Relaxed structures: Cmce Ga(001) on Pmc21 AlGaN2(100) [wurtzite (11-20)]

5 cells of Ga(001) on 3 of AlGaN2(100), with [010] along [01-1]; the film is strained by +2.6% and −4.2% in the plane and +0.7% along its normal. The learned potential PET-MAD placed the film on the substrate, for up to three pairs of terminations. DFT then relaxed up to 6 Å on each side of the interface, with the rest of the substrate held and the rest of the film rigid, and the same atoms of each slab alone.

The interface (Al36Ga96N72), relaxed in r2SCAN+rVV10:
204
Lattice="5.0877 5.4351 0 -10.1755 5.4351 0 0 0 44.8" pbc="T T F"
N -1.853 1.844 7.052
N -4.398 3.591 7.052
N 0.689 3.591 7.052
N -6.941 7.279 7.052
N -1.854 7.279 7.052
N -4.398 9.027 7.052
Al -0.094 1.993 7.264
Al -2.639 3.441 7.267
Al 2.449 3.441 7.267
Al -5.182 7.428 7.264
Al -0.094 7.428 7.264
Al -2.639 8.876 7.267
N 0.597 0.937 8.62
N -7.035 4.497 8.622
Ga -5.078 4.534 8.57
N -1.947 4.497 8.622
Ga 0.01 4.534 8.57
N 3.14 4.497 8.622
Ga -7.622 6.335 8.568
Ga -2.534 6.335 8.568
Ga 2.554 6.335 8.568
N -4.49 6.372 8.62
N 0.597 6.372 8.62
Ga -5.078 9.969 8.57
N -1.893 1.841 10.186
Al 0.003 1.819 10.211
N -4.438 3.593 10.186
Al -2.542 3.615 10.212
N 0.65 3.593 10.186
Al 2.546 3.615 10.212
N -6.981 7.277 10.186
Al -5.085 7.254 10.211
N -1.893 7.277 10.186
Al 0.003 7.254 10.211
N -4.438 9.028 10.186
Al -2.542 9.05 10.212
N 0.588 0.94 11.764
N -7.043 4.494 11.764
Ga -5.084 4.521 11.76
N -1.956 4.494 11.764
Ga 0.004 4.521 11.76
N 3.132 4.494 11.764
Ga -7.629 6.348 11.76
Ga -2.541 6.348 11.76
Ga 2.547 6.348 11.76
N -4.5 6.375 11.764
N 0.588 6.375 11.764
Ga -5.084 9.956 11.76
Al 0 1.816 13.329
N -1.889 1.854 13.329
N -4.433 3.581 13.329
Al -2.544 3.619 13.329
N 0.655 3.581 13.329
Al 2.544 3.619 13.329
N -6.977 7.289 13.329
Al -5.088 7.251 13.329
N -1.889 7.289 13.329
Al 0 7.251 13.329
N -4.433 9.017 13.329
Al -2.544 9.054 13.329
N 0.58 0.944 14.9
N -7.051 4.491 14.9
Ga -5.09 4.52 14.9
N -1.963 4.491 14.9
Ga -0.002 4.52 14.9
N 3.124 4.491 14.9
Ga -7.634 6.35 14.9
N -4.507 6.379 14.9
Ga -2.546 6.35 14.9
N 0.58 6.379 14.9
Ga 2.542 6.35 14.9
Ga -5.09 9.955 14.9
Al 0 1.816 16.47
N -1.889 1.854 16.47
N -4.433 3.581 16.47
Al -2.544 3.619 16.47
N 0.655 3.581 16.47
Al 2.544 3.619 16.47
N -6.977 7.289 16.47
Al -5.088 7.251 16.47
N -1.889 7.289 16.47
Al 0 7.251 16.47
N -4.433 9.017 16.47
Al -2.544 9.054 16.47
N 0.58 0.944 18.041
N -7.051 4.491 18.041
Ga -5.09 4.52 18.041
N -1.963 4.491 18.041
Ga -0.002 4.52 18.041
N 3.124 4.491 18.041
Ga -7.634 6.35 18.041
N -4.507 6.379 18.041
Ga -2.546 6.35 18.041
N 0.58 6.379 18.041
Ga 2.542 6.35 18.041
Ga -5.09 9.955 18.041
Al -0.002 1.818 19.603
N -1.894 1.853 19.599
N -4.444 3.59 19.619
Al -2.553 3.619 19.599
N 0.655 3.586 19.61
Al 2.547 3.615 19.613
N -6.979 7.281 19.62
Al -5.088 7.252 19.614
N -1.899 7.289 19.618
Al -0.009 7.256 19.612
N -4.438 9.021 19.619
Al -2.547 9.058 19.618
N -1.964 4.508 21.143
N 0.59 0.937 21.157
N -7.058 4.489 21.195
Ga -5.103 4.529 21.199
Ga -0.01 4.535 21.167
N 3.132 4.494 21.176
Ga -7.634 6.349 21.202
Ga 2.53 6.343 21.164
N -4.511 6.383 21.184
Ga -2.551 6.357 21.201
N 0.574 6.386 21.179
Ga -5.087 9.96 21.197
Al -0.006 1.824 22.703
N -1.883 1.876 22.681
Al -2.555 3.625 22.691
N 0.678 3.571 22.723
N -4.436 3.591 22.772
Al 2.554 3.637 22.756
N -6.981 7.309 22.782
Al -5.098 7.252 22.759
N -1.887 7.28 22.791
Al -0.003 7.266 22.762
N -4.436 9.015 22.786
Al -2.546 9.04 22.779
N 0.577 0.943 24.23
N -1.903 4.511 24.183
Ga 0.025 4.519 24.248
N -7.03 4.537 24.267
N 3.143 4.571 24.284
N 0.654 6.339 24.251
N -4.492 6.364 24.275
Ga 2.607 6.471 24.339
Ga -5.081 4.517 24.377
Ga -2.537 6.325 24.383
Ga -7.666 6.376 24.353
Ga -5.075 9.954 24.373
Ga -2.146 3.356 25.774
Ga -0.212 1.5 25.989
Ga -4.777 7.313 26
Ga 2.72 3.964 26.104
Ga 0.155 6.716 26.105
Ga -7.311 4.157 26.189
Ga -4.376 3.646 26.72
Ga 0.232 4.03 26.802
Ga -7.087 6.792 26.805
Ga -2.337 7.244 26.774
Ga -4.989 10.089 27.126
Ga 2.504 6.386 27.73
Ga -5.591 5.145 28.294
Ga 1.639 2.638 28.401
Ga -1.006 5.674 28.402
Ga -8.273 5.356 28.838
Ga -3.64 6.569 28.845
Ga -1.12 2.886 28.852
Ga 0.261 7.789 28.944
Ga 3.479 4.183 29.006
Ga 1.745 5.89 30.273
Ga -5.307 7.987 30.333
Ga -6.493 3.8 30.364
Ga -2.35 4.812 30.412
Ga 0.635 1.613 30.497
Ga -3.883 3.075 31.223
Ga 0.187 4.162 31.223
Ga 4.257 5.249 31.223
Ga -6.936 6.336 31.223
Ga -2.866 7.423 31.223
Ga -2.357 1.446 32.684
Ga 1.714 2.533 32.684
Ga -5.409 4.707 32.684
Ga -1.339 5.794 32.684
Ga -4.392 9.055 32.684
Ga -0.808 3.193 33.444
Ga 3.262 4.28 33.444
Ga -7.931 5.367 33.444
Ga -3.861 6.454 33.444
Ga 0.21 7.541 33.444
Ga 0.877 1.628 35.075
Ga -6.246 3.802 35.075
Ga -2.176 4.889 35.075
Ga 1.894 5.976 35.075
Ga -5.229 8.15 35.075
Ga -3.748 3.056 35.652
Ga 0.322 4.143 35.652
Ga 4.393 5.23 35.652
Ga -6.801 6.317 35.652
Ga -2.73 7.404 35.652
Ga -1.496 3.568 37.581
Ga 2.574 4.655 37.581
Ga -8.618 5.742 37.581
Ga -4.548 6.829 37.581
Ga -0.478 7.916 37.581
Ga 0.997 2.702 37.71
Ga -6.126 4.876 37.71
Ga -2.056 5.963 37.71
Ga 2.015 7.05 37.71
Ga -5.108 9.224 37.71

The strained slab of Cmce Ga(001) alone (Ga60), relaxed in r2SCAN+rVV10:
60
Lattice="5.0877 5.4351 0 -10.1755 5.4351 0 0 0 25.6" pbc="T T F"
Ga -0.013 1.931 7.107
Ga -4.652 3.255 7.069
Ga -7.136 4.105 7.107
Ga -0.582 4.342 7.069
Ga -3.066 5.192 7.107
Ga 3.489 5.429 7.069
Ga 1.005 6.279 7.107
Ga -7.704 6.516 7.069
Ga -3.634 7.603 7.069
Ga -6.118 8.453 7.107
Ga -2.297 1.502 9.068
Ga 1.773 2.59 9.068
Ga -5.35 4.764 9.068
Ga -1.28 5.851 9.068
Ga -4.332 9.112 9.068
Ga -0.72 3.334 9.657
Ga 3.351 4.421 9.657
Ga -7.842 5.508 9.657
Ga -3.772 6.595 9.657
Ga 0.298 7.682 9.657
Ga 0.626 1.621 11.262
Ga -6.497 3.795 11.262
Ga -2.427 4.882 11.262
Ga 1.643 5.969 11.262
Ga -5.479 8.143 11.262
Ga -3.96 3.122 12.069
Ga 0.11 4.209 12.069
Ga 4.18 5.296 12.069
Ga -7.013 6.383 12.069
Ga -2.943 7.47 12.069
Ga -2.434 1.493 13.531
Ga 1.637 2.58 13.531
Ga -5.486 4.754 13.531
Ga -1.416 5.841 13.531
Ga -4.469 9.102 13.531
Ga -0.885 3.239 14.29
Ga 3.185 4.326 14.29
Ga -8.008 5.413 14.29
Ga -3.938 6.5 14.29
Ga 0.132 7.587 14.29
Ga 0.8 1.675 15.922
Ga -6.323 3.849 15.922
Ga -2.253 4.936 15.922
Ga 1.817 6.023 15.922
Ga -5.306 8.197 15.922
Ga -3.825 3.103 16.499
Ga 0.245 4.19 16.499
Ga 4.315 5.277 16.499
Ga -6.878 6.364 16.499
Ga -2.807 7.451 16.499
Ga -1.573 3.615 18.428
Ga 2.497 4.702 18.428
Ga -8.696 5.789 18.428
Ga -4.625 6.876 18.428
Ga -0.555 7.963 18.428
Ga 0.92 2.749 18.557
Ga -6.203 4.923 18.557
Ga -2.133 6.01 18.557
Ga 1.938 7.097 18.557
Ga -5.185 9.271 18.557

The interface (Al36Ga96N72), relaxed in r2SCAN+rVV10:
204
Lattice="5.0877 5.4351 0 -10.1755 5.4351 0 0 0 44.8" pbc="T T F"
N 0.616 0.947 7.062
N -7.017 4.485 7.062
N -1.93 4.485 7.062
N 3.158 4.485 7.062
N -4.472 6.382 7.062
N 0.616 6.382 7.062
Ga -5.208 4.695 7.242
Ga -0.12 4.695 7.242
Ga -7.752 6.171 7.242
Ga -2.664 6.171 7.242
Ga 2.424 6.171 7.242
Ga -5.208 10.13 7.242
N -1.884 1.845 8.595
Al 0.004 1.836 8.57
N -4.431 3.588 8.596
Al -2.543 3.597 8.569
N 0.656 3.588 8.596
Al 2.545 3.597 8.569
N -6.972 7.28 8.595
Al -5.084 7.271 8.57
N -1.884 7.28 8.595
Al 0.004 7.271 8.57
N -4.432 9.024 8.596
Al -2.543 9.032 8.569
N 0.579 0.953 10.172
N -7.054 4.481 10.171
Ga -5.092 4.528 10.196
N -1.966 4.481 10.171
Ga -0.004 4.528 10.196
N 3.122 4.481 10.171
Ga -7.635 6.341 10.195
Ga -2.547 6.341 10.195
Ga 2.541 6.341 10.195
N -4.509 6.388 10.172
N 0.579 6.388 10.172
Ga -5.092 9.963 10.196
N -1.894 1.85 11.745
Al -0.002 1.818 11.747
N -4.438 3.585 11.746
Al -2.546 3.617 11.746
N 0.649 3.585 11.746
Al 2.541 3.617 11.746
N -6.981 7.285 11.745
Al -5.09 7.253 11.747
N -1.894 7.285 11.745
Al -0.002 7.253 11.747
N -4.438 9.02 11.746
Al -2.546 9.052 11.746
N 0.58 0.944 13.315
N -7.051 4.491 13.315
Ga -5.09 4.52 13.315
N -1.963 4.491 13.315
Ga -0.002 4.52 13.315
N 3.124 4.491 13.315
Ga -7.634 6.35 13.315
N -4.507 6.379 13.315
Ga -2.546 6.35 13.315
N 0.58 6.379 13.315
Ga 2.542 6.35 13.315
Ga -5.09 9.955 13.315
Al 0 1.816 14.885
N -1.889 1.854 14.885
N -4.433 3.581 14.885
Al -2.544 3.619 14.885
N 0.655 3.581 14.885
Al 2.544 3.619 14.885
N -6.977 7.289 14.885
Al -5.088 7.251 14.885
N -1.889 7.289 14.885
Al 0 7.251 14.885
N -4.433 9.017 14.885
Al -2.544 9.054 14.885
N 0.58 0.944 16.456
N -7.051 4.491 16.456
Ga -5.09 4.52 16.456
N -1.963 4.491 16.456
Ga -0.002 4.52 16.456
N 3.124 4.491 16.456
Ga -7.634 6.35 16.456
N -4.507 6.379 16.456
Ga -2.546 6.35 16.456
N 0.58 6.379 16.456
Ga 2.542 6.35 16.456
Ga -5.09 9.955 16.456
Al 0 1.816 18.027
N -1.889 1.854 18.027
N -4.433 3.581 18.027
Al -2.544 3.619 18.027
N 0.655 3.581 18.027
Al 2.544 3.619 18.027
N -6.977 7.289 18.027
Al -5.088 7.251 18.027
N -1.889 7.289 18.027
Al 0 7.251 18.027
N -4.433 9.017 18.027
Al -2.544 9.054 18.027
N 0.58 0.937 19.601
N -7.058 4.49 19.607
Ga -5.1 4.521 19.588
N -1.965 4.495 19.597
Ga -0.005 4.514 19.594
N 3.123 4.487 19.602
Ga -7.639 6.349 19.6
Ga -2.556 6.349 19.59
Ga 2.539 6.343 19.589
N -4.514 6.376 19.599
N 0.58 6.367 19.582
Ga -5.093 9.951 19.598
N -4.448 3.574 21.146
Al -0.015 7.246 21.136
N -1.891 1.847 21.151
Al -0.003 1.811 21.171
Al -2.557 3.604 21.151
N 0.65 3.576 21.165
Al 2.542 3.609 21.173
Al -5.105 7.247 21.17
N -6.995 7.269 21.186
N -1.909 7.279 21.166
N -4.454 9.02 21.176
Al -2.566 9.047 21.174
Ga -5.126 4.493 22.716
N -1.977 4.477 22.73
Ga -0.022 4.514 22.727
N 3.13 4.511 22.744
N -4.528 6.333 22.732
Ga -2.574 6.308 22.72
Ga 2.543 6.347 22.718
N 0.596 6.351 22.671
N 0.564 0.95 22.771
N -7.07 4.476 22.773
Ga -7.667 6.334 22.776
Ga -5.092 9.963 22.769
N -1.886 1.885 24.242
N -4.463 3.53 24.246
Al 0.015 7.197 24.226
N -4.403 8.938 24.225
Al -0.023 1.887 24.309
Al -2.602 3.586 24.258
N 0.636 3.637 24.315
Al 2.494 3.628 24.261
Al -5.155 7.233 24.259
N -1.853 7.201 24.253
N -7.01 7.338 24.271
Al -2.551 8.926 24.28
Ga 0.443 5.021 25.868
Ga -4.826 4.451 25.987
Ga -2.331 1.317 26.103
Ga -1.902 6.475 26.117
Ga -4.59 9.303 26.196
Ga -7.445 7.173 26.266
Ga 0.39 0.917 26.712
Ga -2.295 4.082 26.82
Ga -4.96 6.91 26.834
Ga -1.9 9.05 26.886
Ga 2.786 4.324 26.984
Ga -0.137 7.173 28.025
Ga -0.797 2.547 28.267
Ga -8.304 5.125 28.464
Ga -3.554 5.738 28.502
Ga 0.695 4.52 28.628
Ga 4.226 5.238 28.947
Ga -6.425 6.675 28.947
Ga -3.494 3.207 29.016
Ga -2.48 7.877 29.115
Ga 2.084 2.811 30.225
Ga -0.881 5.989 30.314
Ga -1.937 1.689 30.466
Ga -5.06 4.994 30.488
Ga -4.089 9.35 30.521
Ga 0.586 1.025 31.253
Ga -2.467 4.286 31.253
Ga 1.604 5.373 31.253
Ga -5.519 7.547 31.253
Ga -1.449 8.634 31.253
Ga -0.94 2.657 32.714
Ga 3.13 3.744 32.714
Ga -8.063 4.831 32.714
Ga -3.993 5.918 32.714
Ga 0.077 7.005 32.714
Ga -3.462 3.316 33.474
Ga 0.608 4.403 33.474
Ga 4.679 5.49 33.474
Ga -6.514 6.577 33.474
Ga -2.444 7.664 33.474
Ga -1.777 1.752 35.105
Ga 2.293 2.839 35.105
Ga -4.83 5.013 35.105
Ga -0.76 6.1 35.105
Ga -3.812 9.361 35.105
Ga 0.721 1.006 35.682
Ga -2.331 4.267 35.682
Ga 1.739 5.354 35.682
Ga -5.384 7.528 35.682
Ga -1.314 8.615 35.682
Ga -4.149 3.692 37.611
Ga -0.079 4.779 37.611
Ga 3.991 5.866 37.611
Ga -7.202 6.953 37.611
Ga -3.132 8.04 37.611
Ga -1.657 2.826 37.74
Ga 2.414 3.913 37.74
Ga -8.78 5 37.74
Ga -4.709 6.087 37.74
Ga -0.639 7.174 37.74
